Relaxed structures: Fm-3m CdO(100) on P4/nmm BiOF(001)

5 cells of CdO(100) on 4 of BiOF(001), with [031] along [100]; the film is strained by +0.2% and +0.2% in the plane and +0.0% along its normal. The learned potential PET-MAD placed the film on the substrate, for up to three pairs of terminations. DFT then relaxed up to 6 Å on each side of the interface, with the rest of the substrate held and the rest of the film rigid, and the same atoms of each slab alone.

The interface (24 Bi, 50 Cd, 24 F and 74 O atoms), relaxed in r2SCAN+rVV10:
172
Lattice="7.4578 0 0 0 7.4578 0 0 0 53.76" pbc="T T F"
F 2.001 0.173 6.848
F 5.73 0.173 6.848
F 2.001 3.902 6.848
F 5.73 3.902 6.848
Bi 3.627 1.746 7.672
Bi 7.356 1.746 7.672
Bi 3.627 5.475 7.672
Bi 7.356 5.475 7.672
O 1.844 1.847 8.98
O 5.573 1.847 8.98
O 3.713 3.707 8.979
O 7.442 3.707 8.979
O 1.844 5.576 8.98
O 5.573 5.576 8.98
O 3.713 7.436 8.979
O 7.442 7.436 8.979
Bi 1.819 3.669 10.268
Bi 5.548 3.669 10.268
Bi 1.819 7.398 10.268
Bi 5.548 7.398 10.268
F 0.049 1.938 11.141
F 3.778 1.938 11.141
F 0.049 5.666 11.141
F 3.778 5.666 11.141
F 1.864 0 13.021
F 5.593 0 13.021
F 1.864 3.729 13.021
F 5.593 3.729 13.021
Bi 0 1.864 13.871
Bi 3.729 1.864 13.871
Bi 0 5.593 13.871
Bi 3.729 5.593 13.871
O 0 0 15.168
O 3.729 0 15.168
O 1.864 1.864 15.168
O 5.593 1.864 15.168
O 0 3.729 15.168
O 3.729 3.729 15.168
O 1.864 5.593 15.168
O 5.593 5.593 15.168
Bi 1.864 0 16.466
Bi 5.593 0 16.466
Bi 1.864 3.729 16.466
Bi 5.593 3.729 16.466
F 0 1.864 17.316
F 3.729 1.864 17.316
F 0 5.593 17.316
F 3.729 5.593 17.316
F 5.614 0.06 19.168
F 5.611 3.662 19.205
F 1.872 3.786 19.167
F 1.867 7.416 19.228
Bi 3.761 1.88 20.064
Bi 7.418 1.895 20.058
Bi 3.711 5.569 20.065
Bi 7.436 5.587 20.065
O 5.606 1.824 21.321
O 3.685 3.715 21.313
O 0.037 3.75 21.314
O 5.568 5.635 21.307
O 0.029 0.012 21.403
O 1.871 1.833 21.398
O 1.85 5.632 21.403
O 3.688 7.449 21.398
Bi 1.858 0.012 22.601
Bi 1.854 3.721 22.601
Bi 5.586 7.446 22.601
Bi 5.581 3.735 22.861
F 4.057 1.896 23.482
F 7.439 2.214 23.487
F 3.766 5.254 23.483
F 7.097 5.57 23.489
O 5.58 3.733 25.443
Cd 4.779 1.515 25.778
Cd 0.34 2.936 25.782
Cd 3.36 4.534 25.779
Cd 6.377 5.952 25.783
Cd 1.849 0.006 25.905
O 7.052 0.671 25.854
O 2.517 2.26 25.854
O 1.184 5.209 25.855
O 4.103 6.796 25.855
Cd 7.05 0.737 28.134
O 4.837 1.548 28.118
Cd 2.58 2.263 28.134
O 0.307 2.993 28.119
Cd 5.578 3.734 28.122
O 3.392 4.476 28.119
Cd 1.119 5.207 28.134
O 6.32 5.921 28.119
Cd 4.106 6.734 28.134
O 1.849 0.006 28.181
Cd 1.849 0.006 30.461
O 7.07 0.752 30.461
Cd 4.832 1.498 30.461
O 2.595 2.244 30.461
Cd 0.358 2.989 30.461
O 5.578 3.735 30.461
Cd 3.341 4.481 30.461
O 1.103 5.227 30.461
Cd 6.324 5.973 30.461
O 4.086 6.718 30.461
O 1.849 0.006 32.814
Cd 7.07 0.752 32.814
O 4.832 1.498 32.814
Cd 2.595 2.244 32.814
O 0.358 2.989 32.814
Cd 5.578 3.735 32.814
O 3.341 4.481 32.814
Cd 1.103 5.227 32.814
O 6.324 5.973 32.814
Cd 4.086 6.718 32.814
Cd 1.849 0.006 35.166
O 7.07 0.752 35.166
Cd 4.832 1.498 35.166
O 2.595 2.244 35.166
Cd 0.358 2.989 35.166
O 5.578 3.735 35.166
Cd 3.341 4.481 35.166
O 1.103 5.227 35.166
Cd 6.324 5.973 35.166
O 4.086 6.718 35.166
O 1.849 0.006 37.519
Cd 7.07 0.752 37.519
O 4.832 1.498 37.519
Cd 2.595 2.244 37.519
O 0.358 2.989 37.519
Cd 5.578 3.735 37.519
O 3.341 4.481 37.519
Cd 1.103 5.227 37.519
O 6.324 5.973 37.519
Cd 4.086 6.718 37.519
Cd 1.849 0.006 39.872
O 7.07 0.752 39.872
Cd 4.832 1.498 39.872
O 2.595 2.244 39.872
Cd 0.358 2.989 39.872
O 5.578 3.735 39.872
Cd 3.341 4.481 39.872
O 1.103 5.227 39.872
Cd 6.324 5.973 39.872
O 4.086 6.718 39.872
O 1.849 0.006 42.224
Cd 7.07 0.752 42.224
O 4.832 1.498 42.224
Cd 2.595 2.244 42.224
O 0.358 2.989 42.224
Cd 5.578 3.735 42.224
O 3.341 4.481 42.224
Cd 1.103 5.227 42.224
O 6.324 5.973 42.224
Cd 4.086 6.718 42.224
O 7.069 0.752 44.548
O 2.594 2.244 44.548
O 5.577 3.735 44.548
O 1.103 5.227 44.548
O 4.086 6.718 44.548
Cd 1.849 0.004 44.556
Cd 4.832 1.496 44.556
Cd 0.357 2.987 44.556
Cd 3.34 4.479 44.556
Cd 6.323 5.97 44.556
O 1.847 0.006 46.881
Cd 7.07 0.75 46.874
O 4.83 1.497 46.881
Cd 2.595 2.242 46.874
O 0.356 2.989 46.881
Cd 5.579 3.733 46.874
O 3.339 4.481 46.881
Cd 1.104 5.225 46.874
O 6.322 5.972 46.881
Cd 4.087 6.716 46.874

The strained slab of Fm-3m CdO(100) alone (50 Cd and 50 O atoms), relaxed in r2SCAN+rVV10:
100
Lattice="7.4578 0 0 0 7.4578 0 0 0 34.56" pbc="T T F"
O 7.068 0.757 6.734
O 2.593 2.249 6.734
O 5.576 3.74 6.734
O 1.101 5.232 6.734
O 4.085 6.724 6.734
Cd 1.847 0.011 6.752
Cd 4.83 1.503 6.752
Cd 0.356 2.994 6.752
Cd 3.339 4.486 6.752
Cd 6.322 5.978 6.752
O 1.847 0.012 9.07
Cd 7.068 0.757 9.068
O 4.83 1.503 9.07
Cd 2.593 2.249 9.068
O 0.356 2.995 9.07
Cd 5.576 3.74 9.068
O 3.339 4.486 9.07
Cd 1.102 5.232 9.068
O 6.322 5.978 9.07
Cd 4.085 6.724 9.068
Cd 1.848 0.012 11.399
O 7.068 0.758 11.399
Cd 4.831 1.504 11.399
O 2.593 2.249 11.399
Cd 0.356 2.995 11.399
O 5.577 3.741 11.399
Cd 3.339 4.487 11.399
O 1.102 5.232 11.399
Cd 6.322 5.978 11.399
O 4.085 6.724 11.399
O 1.848 0.012 13.752
Cd 7.068 0.758 13.752
O 4.831 1.504 13.752
Cd 2.593 2.249 13.752
O 0.356 2.995 13.752
Cd 5.577 3.741 13.752
O 3.339 4.487 13.752
Cd 1.102 5.232 13.752
O 6.322 5.978 13.752
Cd 4.085 6.724 13.752
Cd 1.848 0.012 16.104
O 7.068 0.758 16.104
Cd 4.831 1.504 16.104
O 2.593 2.249 16.104
Cd 0.356 2.995 16.104
O 5.577 3.741 16.104
Cd 3.339 4.487 16.104
O 1.102 5.232 16.104
Cd 6.322 5.978 16.104
O 4.085 6.724 16.104
O 1.848 0.012 18.457
Cd 7.068 0.758 18.457
O 4.831 1.504 18.457
Cd 2.593 2.249 18.457
O 0.356 2.995 18.457
Cd 5.577 3.741 18.457
O 3.339 4.487 18.457
Cd 1.102 5.232 18.457
O 6.322 5.978 18.457
Cd 4.085 6.724 18.457
Cd 1.848 0.012 20.809
O 7.068 0.758 20.809
Cd 4.831 1.504 20.809
O 2.593 2.249 20.809
Cd 0.356 2.995 20.809
O 5.577 3.741 20.809
Cd 3.339 4.487 20.809
O 1.102 5.232 20.809
Cd 6.322 5.978 20.809
O 4.085 6.724 20.809
O 1.848 0.012 23.162
Cd 7.068 0.758 23.162
O 4.831 1.504 23.162
Cd 2.593 2.249 23.162
O 0.356 2.995 23.162
Cd 5.577 3.741 23.162
O 3.339 4.487 23.162
Cd 1.102 5.232 23.162
O 6.322 5.978 23.162
Cd 4.085 6.724 23.162
Cd 1.847 0.01 25.494
O 7.067 0.758 25.485
Cd 4.83 1.501 25.494
O 2.593 2.249 25.485
Cd 0.356 2.993 25.494
O 5.576 3.741 25.485
Cd 3.339 4.484 25.494
O 1.101 5.233 25.485
Cd 6.322 5.976 25.494
O 4.084 6.724 25.485
O 1.846 0.012 27.819
Cd 7.069 0.756 27.812
O 4.829 1.503 27.819
Cd 2.594 2.247 27.812
O 0.354 2.995 27.819
Cd 5.577 3.739 27.812
O 3.337 4.486 27.819
Cd 1.102 5.231 27.812
O 6.321 5.978 27.819
Cd 4.085 6.722 27.812
